Relaxed structures from a DFT study of the etch step (*O)Si(OH)3 + H3PO4(g) → *OH + Si(OH)3(OPO(OH)2)(g) (H3PO4 breaking the last Si-O back bond; once the site has reacted with 2 H2O) on α-cristobalite SiO2(101) with 4.9 single silanols per nm²

They can include metastable forms, forms that only their symmetry keeps from distorting, and reference structures, such as a clean host or a free molecule. Many lattices were held, and may come from another functional. Learned potentials proposed many of the starting structures, and made any amorphous part.

A slab (23 H, 70 O, 1 P and 32 Si atoms), relaxed in r2SCAN+rVV10 with the first 40 atoms held:
126
Lattice="12.8567 0 0 -2.0524 12.6918 0 0 0 27.5" pbc="T T F"
H 7.08 2.814 6
H 3.353 5.987 6
H -0.375 9.16 6
H 8.755 12.333 6
H 1.73 0.184 6.474
H 10.859 3.357 6.474
H 7.132 6.53 6.474
H 3.405 9.703 6.474
O 5.86 1.102 7.332
O 2.133 4.275 7.332
O 11.262 7.448 7.332
O 7.535 10.621 7.332
Si 6.589 2.542 7.355
Si 2.862 5.715 7.355
Si -0.866 8.888 7.355
Si 8.264 12.061 7.355
Si 2.254 0.295 7.843
O 9.267 0.518 7.773
Si 11.383 3.467 7.843
O 5.539 3.691 7.773
Si 7.656 6.64 7.843
O 1.812 6.864 7.773
Si 3.929 9.813 7.843
O 10.941 10.037 7.773
O 0 2.816 7.898
O 9.129 5.989 7.898
O 5.402 9.162 7.898
O 1.675 12.335 7.898
Si 5.232 0.017 8.345
O 2.383 1.84 8.29
Si 1.505 3.19 8.345
O 11.512 5.013 8.29
Si 10.634 6.363 8.345
O 7.785 8.186 8.29
Si 6.907 9.536 8.345
O 4.058 11.358 8.29
O 7.806 2.577 8.414
O 4.078 5.75 8.414
O 0.351 8.923 8.414
O 9.481 12.096 8.414
Si 5.376 4.896 8.83
Si 1.651 8.062 8.844
Si 9.107 1.719 8.853
O 10.409 2.676 8.866
O 6.683 5.842 8.87
O 2.949 9.025 8.866
Si 10.775 11.238 8.851
O -0.772 12.188 8.867
O 1.528 3.876 9.801
O 10.701 6.996 9.827
O 6.966 10.185 9.819
O 5.209 0.583 9.881
O 5.153 4.279 10.308
O 1.483 7.415 10.313
O 10.548 10.66 10.34
O 8.919 1.16 10.355
O 5.573 8.47 11.209
Si 0.99 3.641 11.298
O 9.378 5.283 11.287
Si 10.108 6.726 11.299
Si 6.338 9.895 11.277
Si 4.6 0.445 11.375
O 0.426 2.132 11.375
O 1.717 11.754 11.516
O 9.055 7.895 11.648
O 3.603 1.7 11.685
O -0.117 4.748 11.684
O 5.258 11.022 11.697
O 11.077 0.768 11.807
Si 9.569 1.336 11.831
Si 5.804 4.506 11.757
Si 2.052 7.625 11.812
Si -1.74 10.798 11.848
O 7.248 3.813 11.884
O -0.285 10.098 11.929
O 3.525 6.992 12
H 5.653 11.88 11.971
O 5.959 6.057 12.146
O 2.181 9.21 12.11
Si 12.563 1.055 12.349
O 9.626 2.88 12.315
O 2.234 3.854 12.315
Si 8.747 4.233 12.339
Si 5.057 7.397 12.306
O -1.536 12.345 12.276
O 11.277 6.771 12.413
O 7.52 9.895 12.376
Si 1.215 10.476 12.367
O 5.737 0.527 12.523
O 8.681 0.42 12.822
Si 3.447 2.902 12.76
O 4.822 3.788 12.849
Si -0.256 5.92 12.811
O 1.032 6.894 12.823
Si 8.825 9.039 12.773
O 10.104 10.03 12.845
H 4.52 10.796 13.392
H 8.275 0.798 13.633
O 8.773 4.941 13.803
O 5.18 7.987 13.809
O 12.493 1.632 13.863
O 1.248 10.757 13.986
Si 5.85 0.072 14.093
H 6.066 8.169 14.149
O 8.472 8.351 14.204
O 4.073 11.167 14.175
H 0.46 1.845 14.314
O 3.118 2.407 14.276
H 5.644 4.289 14.323
O -0.374 5.311 14.302
H 8.046 4.73 14.41
H 8.909 7.516 14.407
H 2.044 10.36 14.376
H 11.744 4.723 14.489
H 3.598 1.572 14.571
H 1.747 12.255 14.702
O 6.978 1.011 14.754
O 4.42 0.308 14.876
O 6.195 4.52 15.105
H 6.744 1.566 15.559
H 3.625 3.389 15.606
O 4.05 3.953 16.303
P 5.606 3.839 16.424
O 6.168 2.508 16.682
H 5.537 5.695 17.505
O 5.979 4.839 17.571

A slab (23 H, 70 O, 1 P and 32 Si atoms), relaxed in r2SCAN+rVV10 with the first 40 atoms held:
126
Lattice="12.8567 0 0 -2.0524 12.6918 0 0 0 27.5" pbc="T T F"
H 7.08 2.814 6
H 3.353 5.987 6
H -0.375 9.16 6
H 8.755 12.333 6
H 1.73 0.184 6.474
H 10.859 3.357 6.474
H 7.132 6.53 6.474
H 3.405 9.703 6.474
O 5.86 1.102 7.332
O 2.133 4.275 7.332
O 11.262 7.448 7.332
O 7.535 10.621 7.332
Si 6.589 2.542 7.355
Si 2.862 5.715 7.355
Si -0.866 8.888 7.355
Si 8.264 12.061 7.355
Si 2.254 0.295 7.843
O 9.267 0.518 7.773
Si 11.383 3.467 7.843
O 5.539 3.691 7.773
Si 7.656 6.64 7.843
O 1.812 6.864 7.773
Si 3.929 9.813 7.843
O 10.941 10.037 7.773
O 0 2.816 7.898
O 9.129 5.989 7.898
O 5.402 9.162 7.898
O 1.675 12.335 7.898
Si 5.232 0.017 8.345
O 2.383 1.84 8.29
Si 1.505 3.19 8.345
O 11.512 5.013 8.29
Si 10.634 6.363 8.345
O 7.785 8.186 8.29
Si 6.907 9.536 8.345
O 4.058 11.358 8.29
O 7.806 2.577 8.414
O 4.078 5.75 8.414
O 0.351 8.923 8.414
O 9.481 12.096 8.414
Si 5.376 4.892 8.833
Si 1.652 8.061 8.845
Si 10.777 11.238 8.848
Si 9.109 1.721 8.853
O 10.41 2.678 8.865
O 6.678 5.848 8.868
O 2.95 9.025 8.866
O -0.771 12.188 8.867
O 1.516 3.896 9.789
O 10.689 7.006 9.825
O 6.948 10.157 9.834
O 5.199 0.592 9.879
O 5.164 4.239 10.291
O 1.498 7.42 10.32
O 10.548 10.659 10.336
O 8.94 1.162 10.356
O 0.357 2.15 11.313
Si 0.942 3.654 11.27
O 9.313 5.315 11.256
Si 10.069 6.744 11.288
O 5.509 8.533 11.326
Si 6.322 9.934 11.302
Si 4.56 0.459 11.362
O 1.727 11.737 11.488
O -0.165 4.766 11.647
O 9.037 7.935 11.637
O 3.51 1.674 11.66
O 5.27 11.098 11.693
Si 9.564 1.37 11.841
Si 5.774 4.461 11.766
Si 2.026 7.625 11.834
Si -1.739 10.819 11.841
O 11.058 0.767 11.882
O 7.232 3.798 11.914
O -0.291 10.108 11.942
H 5.676 11.954 11.971
O 5.927 6.041 12.058
O 3.493 6.985 12.075
O 2.167 9.207 12.141
O -1.529 12.37 12.247
Si 12.567 1.077 12.342
O 9.645 2.925 12.284
O 2.168 3.849 12.303
Si 8.727 4.255 12.332
Si 5.039 7.359 12.321
O 11.228 6.774 12.414
O 7.499 9.919 12.406
Si 1.211 10.487 12.37
O 5.672 0.588 12.532
Si 3.393 2.896 12.724
O 8.636 0.486 12.822
O 4.767 3.748 12.805
Si -0.303 5.918 12.794
O 0.982 6.898 12.82
Si 8.823 9.072 12.773
O 10.095 10.067 12.843
H 4.507 10.928 13.322
H 8.208 0.87 13.623
O -0.267 1.676 13.849
O 8.79 4.941 13.801
O 5.273 7.768 13.899
O 1.251 10.81 13.981
Si 5.824 0.144 14.101
H 6.043 8.321 14.098
H 0.586 1.92 14.226
O 8.48 8.39 14.209
O 4.097 11.245 14.152
O 3.033 2.442 14.251
H 7.961 5.02 14.302
O -0.417 5.289 14.277
H 11.722 4.671 14.445
H 2.051 10.431 14.378
H 8.992 7.616 14.469
H 3.561 1.675 14.613
H 5.787 6.297 14.735
H 1.726 12.339 14.724
O 6.973 1.054 14.772
O 4.415 0.369 14.92
O 6.24 5.458 15.001
H 6.7 1.886 15.248
H 3.604 3.773 15.217
O 3.962 4.548 15.724
O 6.11 3.167 15.999
P 5.497 4.502 16.007
O 5.644 5.305 17.359
H 5.18 4.894 18.098

A slab (20 H, 66 O and 32 Si atoms), relaxed in r2SCAN+rVV10 with the first 40 atoms held:
118
Lattice="12.8567 0 0 -2.0524 12.6918 0 0 0 27.5" pbc="T T F"
H 7.08 2.814 6
H 3.353 5.987 6
H -0.375 9.16 6
H 8.755 12.333 6
H 1.73 0.184 6.474
H 10.859 3.357 6.474
H 7.132 6.53 6.474
H 3.405 9.703 6.474
O 5.86 1.102 7.332
O 2.133 4.275 7.332
O 11.262 7.448 7.332
O 7.535 10.621 7.332
Si 6.589 2.542 7.355
Si 2.862 5.715 7.355
Si -0.866 8.888 7.355
Si 8.264 12.061 7.355
Si 2.254 0.295 7.843
O 9.267 0.518 7.773
Si 11.383 3.467 7.843
O 5.539 3.691 7.773
Si 7.656 6.64 7.843
O 1.812 6.864 7.773
Si 3.929 9.813 7.843
O 10.941 10.037 7.773
O 0 2.816 7.898
O 9.129 5.989 7.898
O 5.402 9.162 7.898
O 1.675 12.335 7.898
Si 5.232 0.017 8.345
O 2.383 1.84 8.29
Si 1.505 3.19 8.345
O 11.512 5.013 8.29
Si 10.634 6.363 8.345
O 7.785 8.186 8.29
Si 6.907 9.536 8.345
O 4.058 11.358 8.29
O 7.806 2.577 8.414
O 4.078 5.75 8.414
O 0.351 8.923 8.414
O 9.481 12.096 8.414
Si 9.111 1.721 8.846
Si 1.649 8.061 8.845
Si 10.777 11.239 8.849
O 10.408 2.682 8.865
Si 5.38 4.893 8.854
O 6.681 5.848 8.865
O 2.95 9.022 8.868
O -0.771 12.188 8.866
O 1.537 3.923 9.772
O 10.671 7.013 9.82
O 6.924 10.16 9.833
O 5.199 0.577 9.882
O 8.961 1.134 10.341
O 1.436 7.433 10.318
O 10.545 10.669 10.34
O 5.22 4.299 10.353
O 0.314 2.148 11.202
Si 0.91 3.651 11.22
O 9.192 5.373 11.228
Si 4.505 0.463 11.341
Si 9.999 6.779 11.261
O 5.496 8.469 11.258
Si 6.26 9.898 11.284
O 1.666 11.74 11.473
O 3.473 1.701 11.568
O -0.217 4.755 11.568
O 9.001 7.994 11.601
O 5.178 11.043 11.672
Si 9.555 1.384 11.828
Si 1.948 7.614 11.839
Si 5.719 4.5 11.883
Si 11.072 10.843 11.859
H 5.563 11.921 11.872
O 11.052 0.809 11.964
O 3.42 6.994 12.042
O -0.346 10.12 12.008
O 7.191 3.881 12.145
O 9.619 2.956 12.204
O 2.075 9.189 12.19
O -1.545 12.396 12.247
Si 12.586 1.122 12.319
O 2.096 3.84 12.297
O 5.823 6.06 12.27
Si 8.737 4.299 12.355
O 11.154 6.772 12.396
Si 4.944 7.417 12.366
O 7.431 9.935 12.399
Si 1.168 10.506 12.386
O 5.592 0.589 12.537
Si 3.307 2.855 12.713
Si -0.396 5.878 12.729
O 8.594 0.521 12.796
O 4.693 3.691 12.846
O 0.899 6.848 12.808
Si 8.759 9.1 12.765
O 10.016 10.12 12.845
H 4.702 11.032 13.52
H 8.207 0.931 13.595
O -0.093 1.818 13.78
O 8.955 4.94 13.838
O 5.013 8.066 13.848
O 1.283 10.897 13.981
Si 5.835 0.259 14.115
H 0.826 1.867 14.103
O 2.812 2.26 14.135
O -0.747 5.15 14.143
H 9.868 4.926 14.164
H 5.881 8.248 14.228
O 8.454 8.376 14.186
H -0.366 4.277 14.299
H 8.811 7.494 14.333
O 4.343 11.457 14.319
H 1.877 10.306 14.459
H 3.419 1.639 14.603
H 6.664 2.29 14.596
O 6.906 1.361 14.686
H 1.808 12.362 14.806
O 4.463 0.421 14.994

A slab (18 H, 63 O and 31 Si atoms), relaxed in r2SCAN+rVV10 with the first 40 atoms held:
112
Lattice="12.8567 0 0 -2.0524 12.6918 0 0 0 27.5" pbc="T T F"
H 7.08 2.814 6
H 3.353 5.987 6
H -0.375 9.16 6
H 8.755 12.333 6
H 1.73 0.184 6.474
H 10.859 3.357 6.474
H 7.132 6.53 6.474
H 3.405 9.703 6.474
O 5.86 1.102 7.332
O 2.133 4.275 7.332
O 11.262 7.448 7.332
O 7.535 10.621 7.332
Si 6.589 2.542 7.355
Si 2.862 5.715 7.355
Si -0.866 8.888 7.355
Si 8.264 12.061 7.355
Si 2.254 0.295 7.843
O 9.267 0.518 7.773
Si 11.383 3.467 7.843
O 5.539 3.691 7.773
Si 7.656 6.64 7.843
O 1.812 6.864 7.773
Si 3.929 9.813 7.843
O 10.941 10.037 7.773
O 0 2.816 7.898
O 9.129 5.989 7.898
O 5.402 9.162 7.898
O 1.675 12.335 7.898
Si 5.232 0.017 8.345
O 2.383 1.84 8.29
Si 1.505 3.19 8.345
O 11.512 5.013 8.29
Si 10.634 6.363 8.345
O 7.785 8.186 8.29
Si 6.907 9.536 8.345
O 4.058 11.358 8.29
O 7.806 2.577 8.414
O 4.078 5.75 8.414
O 0.351 8.923 8.414
O 9.481 12.096 8.414
Si 9.111 1.723 8.847
O 10.409 2.681 8.862
Si 5.379 4.892 8.85
O 6.679 5.849 8.864
Si 1.65 8.065 8.854
O 2.953 9.021 8.867
Si 10.775 11.237 8.851
O -0.773 12.187 8.867
O 5.252 0.617 9.848
O 1.528 3.837 9.821
O 10.682 7.025 9.812
O 6.903 10.147 9.84
O 5.196 4.292 10.34
O 10.527 10.671 10.342
O 8.96 1.164 10.354
O 1.444 7.489 10.35
O 0.085 2.165 11.241
O 9.098 5.445 11.177
Si 9.964 6.812 11.233
Si 4.526 0.424 11.275
Si 0.848 3.595 11.257
O 5.408 8.545 11.3
Si 6.228 9.941 11.298
O 1.668 11.708 11.278
O 3.536 1.682 11.512
O 8.988 8.049 11.547
O -0.189 4.792 11.571
O 5.235 11.168 11.674
Si 9.438 1.48 11.871
Si 5.659 4.526 11.875
Si 1.899 7.686 11.893
Si 11.018 10.866 11.871
O -0.383 10.191 12.043
H 5.731 11.95 11.995
O 9.592 3.065 12.142
O 7.137 3.916 12.145
O 3.364 7.067 12.142
O 10.865 0.81 12.202
O 5.763 6.096 12.217
O -1.679 12.429 12.25
Si 8.674 4.38 12.325
O 1.994 9.253 12.288
Si 12.433 1.135 12.394
O 2.003 3.643 12.393
O 11.1 6.763 12.384
Si 4.908 7.459 12.404
O 7.407 9.955 12.408
Si 1.14 10.62 12.354
O 5.577 0.463 12.528
Si 3.323 2.76 12.707
Si -0.432 5.901 12.729
H 3.93 12.283 12.668
O 8.34 0.778 12.847
H 7.433 1.127 12.808
O 4.609 3.736 12.822
O 0.833 6.903 12.83
Si 8.729 9.103 12.751
O 9.983 10.122 12.864
O -0.141 1.814 13.849
O 8.914 5.057 13.79
O 1.315 11.345 13.807
O 5.079 8.042 13.903
H 0.782 1.785 14.146
O 2.976 1.989 14.101
H 9.822 5.006 14.124
O -0.787 5.162 14.138
O 8.422 8.316 14.14
H 8.699 7.393 14.208
H 5.977 8.215 14.214
H 3.439 1.157 14.263
H -0.414 4.285 14.288
H 1.229 10.793 14.588

A slab (18 H, 63 O and 31 Si atoms), relaxed in r2SCAN+rVV10 with the first 40 atoms held:
112
Lattice="12.8567 0 0 -2.0524 12.6918 0 0 0 27.5" pbc="T T F"
H 7.08 2.814 6
H 3.353 5.987 6
H -0.375 9.16 6
H 8.755 12.333 6
H 1.73 0.184 6.474
H 10.859 3.357 6.474
H 7.132 6.53 6.474
H 3.405 9.703 6.474
O 5.86 1.102 7.332
O 2.133 4.275 7.332
O 11.262 7.448 7.332
O 7.535 10.621 7.332
Si 6.589 2.542 7.355
Si 2.862 5.715 7.355
Si -0.866 8.888 7.355
Si 8.264 12.061 7.355
Si 2.254 0.295 7.843
O 9.267 0.518 7.773
Si 11.383 3.467 7.843
O 5.539 3.691 7.773
Si 7.656 6.64 7.843
O 1.812 6.864 7.773
Si 3.929 9.813 7.843
O 10.941 10.037 7.773
O 0 2.816 7.898
O 9.129 5.989 7.898
O 5.402 9.162 7.898
O 1.675 12.335 7.898
Si 5.232 0.017 8.345
O 2.383 1.84 8.29
Si 1.505 3.19 8.345
O 11.512 5.013 8.29
Si 10.634 6.363 8.345
O 7.785 8.186 8.29
Si 6.907 9.536 8.345
O 4.058 11.358 8.29
O 7.806 2.577 8.414
O 4.078 5.75 8.414
O 0.351 8.923 8.414
O 9.481 12.096 8.414
Si 9.11 1.723 8.849
O 10.408 2.68 8.863
Si 5.378 4.893 8.852
O 6.679 5.849 8.863
Si 1.648 8.064 8.854
O 2.952 9.026 8.867
Si 10.778 11.237 8.854
O -0.772 12.188 8.863
O 1.512 3.847 9.815
O 10.648 7.015 9.819
O 6.919 10.154 9.832
O 5.3 0.582 9.87
O 8.931 1.143 10.342
O 5.187 4.295 10.338
O 1.442 7.489 10.346
O 10.557 10.665 10.346
H 4.837 11.578 10.842
O 0.022 2.207 11.227
Si 0.809 3.624 11.245
O 9.103 5.418 11.22
Si 4.495 0.477 11.28
Si 9.943 6.804 11.25
O 5.467 8.491 11.283
Si 6.249 9.907 11.28
O 1.678 11.74 11.283
O 3.43 1.698 11.414
O -0.205 4.842 11.549
O 8.955 8.041 11.566
O 5.253 11.159 11.606
Si 9.38 1.431 11.878
Si 5.63 4.504 11.884
Si 1.896 7.714 11.887
Si 11.023 10.896 11.882
O 7.107 3.909 12.15
O 3.361 7.092 12.132
O -0.372 10.261 12.113
O 10.834 0.79 12.166
O 9.525 3.007 12.194
O 2.013 9.288 12.237
O -1.698 12.468 12.225
O 5.728 6.066 12.262
Si 12.389 1.159 12.373
O 1.959 3.662 12.386
Si 8.645 4.35 12.358
O 11.087 6.795 12.394
Si 4.908 7.449 12.407
O 7.379 9.97 12.426
Si 1.166 10.655 12.381
O 5.462 0.571 12.571
H 6.377 0.902 12.588
H 5.978 12.53 12.601
Si 3.264 2.741 12.658
Si -0.438 5.936 12.726
O 8.237 0.769 12.823
O 4.566 3.693 12.794
O 0.826 6.943 12.826
Si 8.717 9.118 12.758
O 9.965 10.145 12.846
O -0.199 1.835 13.831
O 8.885 5.026 13.822
O 5.074 8.081 13.886
O 1.32 11.293 13.872
O 2.899 1.948 14.033
H 0.718 1.779 14.142
O -0.78 5.184 14.128
H 3.374 1.129 14.217
H 9.79 4.966 14.162
H 5.97 8.212 14.221
O 8.407 8.358 14.159
H -0.386 4.317 14.283
H 8.737 7.458 14.272
H 2.201 11.246 14.255

A slab (18 H, 63 O and 31 Si atoms), relaxed in r2SCAN+rVV10 with the first 40 atoms held:
112
Lattice="12.8567 0 0 -2.0524 12.6918 0 0 0 27.5" pbc="T T F"
H 7.08 2.814 6
H 3.353 5.987 6
H -0.375 9.16 6
H 8.755 12.333 6
H 1.73 0.184 6.474
H 10.859 3.357 6.474
H 7.132 6.53 6.474
H 3.405 9.703 6.474
O 5.86 1.102 7.332
O 2.133 4.275 7.332
O 11.262 7.448 7.332
O 7.535 10.621 7.332
Si 6.589 2.542 7.355
Si 2.862 5.715 7.355
Si -0.866 8.888 7.355
Si 8.264 12.061 7.355
Si 2.254 0.295 7.843
O 9.267 0.518 7.773
Si 11.383 3.467 7.843
O 5.539 3.691 7.773
Si 7.656 6.64 7.843
O 1.812 6.864 7.773
Si 3.929 9.813 7.843
O 10.941 10.037 7.773
O 0 2.816 7.898
O 9.129 5.989 7.898
O 5.402 9.162 7.898
O 1.675 12.335 7.898
Si 5.232 0.017 8.345
O 2.383 1.84 8.29
Si 1.505 3.19 8.345
O 11.512 5.013 8.29
Si 10.634 6.363 8.345
O 7.785 8.186 8.29
Si 6.907 9.536 8.345
O 4.058 11.358 8.29
O 7.806 2.577 8.414
O 4.078 5.75 8.414
O 0.351 8.923 8.414
O 9.481 12.096 8.414
Si 9.109 1.722 8.846
Si 5.38 4.893 8.849
Si 10.775 11.238 8.848
O 10.408 2.68 8.863
O 6.68 5.849 8.866
Si 1.65 8.066 8.856
O 2.956 9.02 8.868
O -0.772 12.186 8.868
O 5.276 0.623 9.847
O 1.528 3.81 9.836
O 10.668 6.997 9.826
O 6.905 10.156 9.838
O 8.934 1.141 10.336
O 5.192 4.297 10.338
O 10.51 10.666 10.333
O 1.452 7.505 10.358
O 0.086 2.104 11.231
O 9.205 5.303 11.205
Si 4.569 0.433 11.285
Si 0.852 3.532 11.272
Si 9.992 6.72 11.258
O 5.525 8.406 11.266
Si 6.274 9.839 11.287
O 1.79 11.673 11.322
O 3.447 1.602 11.475
O -0.17 4.735 11.61
O 8.965 7.915 11.6
O 5.227 11.035 11.667
Si 11.059 10.81 11.846
Si 9.417 1.348 11.867
Si 5.679 4.463 11.872
Si 1.928 7.68 11.899
O -0.324 10.164 11.924
O 10.876 0.689 12.09
O 7.156 3.854 12.1
O 3.399 7.048 12.103
H 4.429 10.793 12.149
O 9.561 2.908 12.262
O 5.772 6.009 12.306
O 2.045 9.24 12.325
O -1.648 12.367 12.279
Si 12.419 1.055 12.36
O 1.991 3.537 12.429
Si 8.696 4.268 12.352
O 11.143 6.727 12.394
Si 4.944 7.391 12.402
O 7.457 9.913 12.384
Si 1.168 10.6 12.373
O 5.563 0.577 12.548
H 6.509 0.813 12.516
H 6.029 12.411 12.551
Si 3.337 2.677 12.686
O 8.302 0.639 12.809
O 4.626 3.645 12.79
Si -0.39 5.868 12.751
O 0.879 6.868 12.828
Si 8.764 9.035 12.756
O 10.048 10.019 12.83
O -0.245 1.743 13.828
O 8.893 4.977 13.809
O 5.09 8.068 13.864
O 1.22 11.188 13.881
H 1.04 12.127 14.002
O 3.106 1.895 14.108
H 0.617 1.622 14.244
H 9.787 4.919 14.176
O -0.734 5.156 14.175
H 5.981 8.192 14.216
O 8.428 8.318 14.175
H -0.349 4.287 14.338
H 8.725 7.407 14.292
H 3.898 1.767 14.639

A slab (18 H, 63 O and 31 Si atoms), relaxed in r2SCAN+rVV10 with the first 40 atoms held:
112
Lattice="12.8567 0 0 -2.0524 12.6918 0 0 0 27.5" pbc="T T F"
H 7.08 2.814 6
H 3.353 5.987 6
H -0.375 9.16 6
H 8.755 12.333 6
H 1.73 0.184 6.474
H 10.859 3.357 6.474
H 7.132 6.53 6.474
H 3.405 9.703 6.474
O 5.86 1.102 7.332
O 2.133 4.275 7.332
O 11.262 7.448 7.332
O 7.535 10.621 7.332
Si 6.589 2.542 7.355
Si 2.862 5.715 7.355
Si -0.866 8.888 7.355
Si 8.264 12.061 7.355
Si 2.254 0.294 7.843
O 9.266 0.518 7.774
Si 11.383 3.467 7.843
O 5.539 3.691 7.774
Si 7.656 6.64 7.843
O 1.812 6.864 7.774
Si 3.929 9.813 7.843
O 10.942 10.037 7.774
O 0 2.816 7.898
O 9.129 5.989 7.898
O 5.402 9.162 7.898
O 1.675 12.335 7.898
Si 5.232 0.017 8.345
O 2.383 1.84 8.29
Si 1.505 3.19 8.345
O 11.512 5.013 8.29
Si 10.634 6.363 8.345
O 7.785 8.186 8.29
Si 6.907 9.536 8.345
O 4.058 11.358 8.29
O 7.806 2.577 8.414
O 4.078 5.75 8.414
O 0.351 8.923 8.414
O 9.48 12.096 8.414
Si 9.111 1.723 8.847
O 10.409 2.681 8.863
Si 5.379 4.892 8.851
O 6.679 5.849 8.865
Si 1.65 8.065 8.853
O 2.953 9.021 8.868
Si 10.775 11.237 8.851
O -0.773 12.188 8.868
O 5.253 0.619 9.848
O 1.526 3.836 9.823
O 10.682 7.027 9.811
O 6.905 10.149 9.84
O 5.197 4.295 10.342
O 1.444 7.488 10.349
O 10.528 10.665 10.34
O 8.961 1.162 10.354
O 0.083 2.17 11.25
O 9.105 5.443 11.177
Si 9.967 6.813 11.232
Si 4.529 0.429 11.275
Si 0.85 3.598 11.262
O 5.413 8.548 11.303
Si 6.234 9.944 11.301
O 1.667 11.714 11.279
O 3.542 1.688 11.516
O 8.987 8.047 11.549
O -0.183 4.798 11.581
O 5.242 11.171 11.68
Si 9.44 1.477 11.871
Si 5.663 4.53 11.876
Si 1.905 7.689 11.889
Si 11.024 10.862 11.867
O -0.376 10.189 12.039
H 5.741 11.951 12.006
O 9.594 3.062 12.141
O 7.141 3.919 12.144
O 3.368 7.065 12.134
O 10.866 0.807 12.203
O 5.768 6.1 12.218
O -1.676 12.427 12.239
Si 8.679 4.38 12.324
O 2.005 9.257 12.279
Si 12.435 1.13 12.397
O 2.006 3.645 12.397
O 11.104 6.769 12.383
Si 4.91 7.461 12.403
O 7.414 9.958 12.409
Si 1.146 10.62 12.351
O 5.583 0.463 12.526
Si 3.329 2.766 12.711
Si -0.427 5.912 12.733
H 3.94 12.283 12.654
O 8.342 0.776 12.848
H 7.434 1.124 12.806
O 4.613 3.743 12.826
O 0.839 6.913 12.833
Si 8.734 9.103 12.753
O 9.991 10.119 12.864
O 8.919 5.055 13.79
O 1.318 11.335 13.809
O -0.139 1.792 13.858
O 5.072 8.041 13.904
O 2.983 1.995 14.106
H 9.828 5.007 14.123
O -0.788 5.188 14.148
O 8.429 8.322 14.144
H 0.786 1.767 14.151
H 8.704 7.399 14.214
H 5.967 8.22 14.219
H 3.458 1.173 14.276
H -0.377 4.336 14.335
H 1.253 10.772 14.585

A slab (18 H, 63 O and 31 Si atoms), relaxed in r2SCAN+rVV10 with the first 40 atoms held:
112
Lattice="12.8567 0 0 -2.0524 12.6918 0 0 0 27.5" pbc="T T F"
H 7.08 2.814 6
H 3.353 5.987 6
H -0.375 9.16 6
H 8.755 12.333 6
H 1.73 0.184 6.474
H 10.859 3.357 6.474
H 7.132 6.53 6.474
H 3.405 9.703 6.474
O 5.86 1.102 7.332
O 2.133 4.275 7.332
O 11.262 7.448 7.332
O 7.535 10.621 7.332
Si 6.589 2.542 7.355
Si 2.862 5.715 7.355
Si -0.866 8.888 7.355
Si 8.264 12.061 7.355
Si 2.254 0.295 7.843
O 9.267 0.518 7.773
Si 11.383 3.467 7.843
O 5.539 3.691 7.773
Si 7.656 6.64 7.843
O 1.812 6.864 7.773
Si 3.929 9.813 7.843
O 10.941 10.037 7.773
O 0 2.816 7.898
O 9.129 5.989 7.898
O 5.402 9.162 7.898
O 1.675 12.335 7.898
Si 5.232 0.017 8.345
O 2.383 1.84 8.29
Si 1.505 3.19 8.345
O 11.512 5.013 8.29
Si 10.634 6.363 8.345
O 7.785 8.186 8.29
Si 6.907 9.536 8.345
O 4.058 11.358 8.29
O 7.806 2.577 8.414
O 4.078 5.75 8.414
O 0.351 8.923 8.414
O 9.481 12.096 8.414
Si 9.109 1.726 8.843
Si 5.373 4.892 8.847
Si 10.777 11.237 8.848
O 10.41 2.679 8.867
O 6.683 5.839 8.867
Si 1.653 8.067 8.854
O 2.955 9.021 8.865
O -0.773 12.189 8.866
O 5.281 0.627 9.845
O 1.52 3.844 9.818
O 10.669 6.983 9.835
O 6.931 10.144 9.837
O 5.133 4.283 10.321
O 10.54 10.664 10.338
O 8.943 1.179 10.361
O 1.463 7.503 10.353
O 0.08 2.169 11.23
Si 4.545 0.457 11.272
Si 0.849 3.599 11.258
O 9.142 5.394 11.265
Si 10.003 6.772 11.285
O 5.573 8.395 11.27
Si 6.247 9.868 11.28
O 1.733 11.718 11.305
O 3.431 1.635 11.444
O -0.186 4.789 11.591
O 9.014 8.007 11.598
O 5.101 10.953 11.611
Si 9.455 1.426 11.867
Si 5.627 4.437 11.85
Si 1.944 7.7 11.889
Si 11.064 10.858 11.855
H 5.427 11.809 11.922
O 7.109 3.792 12.001
O -0.332 10.198 12.012
O 3.413 7.074 12.11
O 10.892 0.788 12.196
O -1.646 12.425 12.231
O 9.53 2.983 12.285
Si 8.603 4.313 12.332
O 5.763 5.981 12.278
O 2.041 9.26 12.305
Si 12.466 1.125 12.381
O 2 3.626 12.394
O 11.144 6.741 12.428
Si 4.969 7.388 12.395
O 7.432 9.978 12.391
Si 1.191 10.627 12.361
O 5.522 0.643 12.545
H 6.476 0.795 12.511
Si 3.29 2.686 12.674
Si 8.753 9.118 12.748
O 8.323 0.622 12.759
O 4.6 3.631 12.804
Si -0.368 5.895 12.771
O 0.881 6.922 12.823
O 10.021 10.123 12.85
H 8.616 0.247 13.596
O -0.136 1.79 13.846
O 8.708 5.059 13.78
O 1.295 11.343 13.827
O 5.147 8.009 13.88
H 0.793 1.793 14.135
O 2.922 1.898 14.056
H 3.344 1.038 14.189
H -0.451 4.219 14.242
O -0.541 5.178 14.21
H 6.051 8.176 14.177
O 8.429 8.385 14.167
H 8.806 7.506 14.292
H 8.567 4.539 14.574
H 1.256 10.767 14.595
